Relaxed surfaces of MoNb5 (C2/m)

Miller indices refer to the conventional cell with roughly a = 9.8 Å, b = 4.6 Å, c = 5.7 Å, beta = 125.3°. A slab's termination, or an adsorbate's site, needn't be the most stable one. Unless it was free, the lattice is the bulk crystal's, which may come from another functional.

A (10-1) slab (5 Mo and 25 Nb atoms), relaxed in r2SCAN+rVV10:
30
Lattice="4.6312 0 0 0 8.1216 0 0 0 27.7057" pbc="T T F"
Nb 0 2.795 7.604
Nb 2.316 6.656 7.604
Mo 2.316 4.066 8.4
Nb 0 8.099 8.373
Nb 2.316 1.385 9.107
Nb 0 5.362 9.121
Nb 0 2.662 10.171
Nb 2.316 6.788 10.167
Mo 0 8.106 11.04
Nb 2.316 4.043 11.071
Nb 2.316 1.29 11.964
Nb 0 5.436 11.962
Nb 0 2.725 12.955
Nb 2.316 6.702 12.966
Mo 2.316 4.027 13.853
Nb 0 8.088 13.853
Nb 2.316 1.352 14.74
Nb 0 5.329 14.75
Nb 0 2.618 15.744
Nb 2.316 6.764 15.742
Nb 2.316 4.011 16.634
Mo 0 8.07 16.665
Nb 2.316 1.266 17.539
Nb 0 5.392 17.534
Nb 0 2.692 18.584
Nb 2.316 6.67 18.598
Mo 2.316 3.988 19.305
Nb 0 8.077 19.333
Nb 2.316 1.398 20.102
Nb 0 5.259 20.102

A (20-1) slab (6 Mo and 30 Nb atoms), relaxed in r2SCAN+rVV10:
36
Lattice="5.4466 0 0 1.5088 8.3836 0 0 0 28.5142" pbc="T T F"
Nb 1.348 0.667 7.669
Nb 3.905 1.874 8.286
Nb 2.024 6.071 8.33
Nb 1.035 3.032 8.909
Nb 4.486 7.255 8.864
Mo 0.033 0.012 9.714
Mo 3.439 4.175 9.672
Nb 5.949 5.352 10.364
Nb 2.479 1.167 10.456
Nb 3.014 6.497 11.125
Nb 4.949 2.351 11.164
Nb 2.021 3.514 11.967
Nb 5.531 7.702 11.965
Nb 1.11 0.511 12.797
Nb 4.585 4.72 12.779
Nb 3.623 1.704 13.516
Nb 1.656 5.89 13.49
Mo 0.616 2.865 14.262
Mo 4.112 7.031 14.252
Nb 3.072 4.005 15.024
Nb 6.552 8.192 14.998
Nb 2.109 1.001 15.717
Nb 5.59 5.176 15.735
Nb 4.644 2.194 16.549
Nb 2.707 6.382 16.547
Nb 5.226 7.545 17.35
Nb 1.714 3.399 17.389
Nb 0.741 0.345 18.058
Nb 4.226 4.544 18.15
Mo 3.187 1.5 18.8
Mo 1.29 5.721 18.842
Nb 5.689 2.641 19.65
Nb 3.694 6.864 19.605
Nb 2.704 3.825 20.184
Nb 6.27 8.022 20.228
Nb 1.872 0.846 20.845
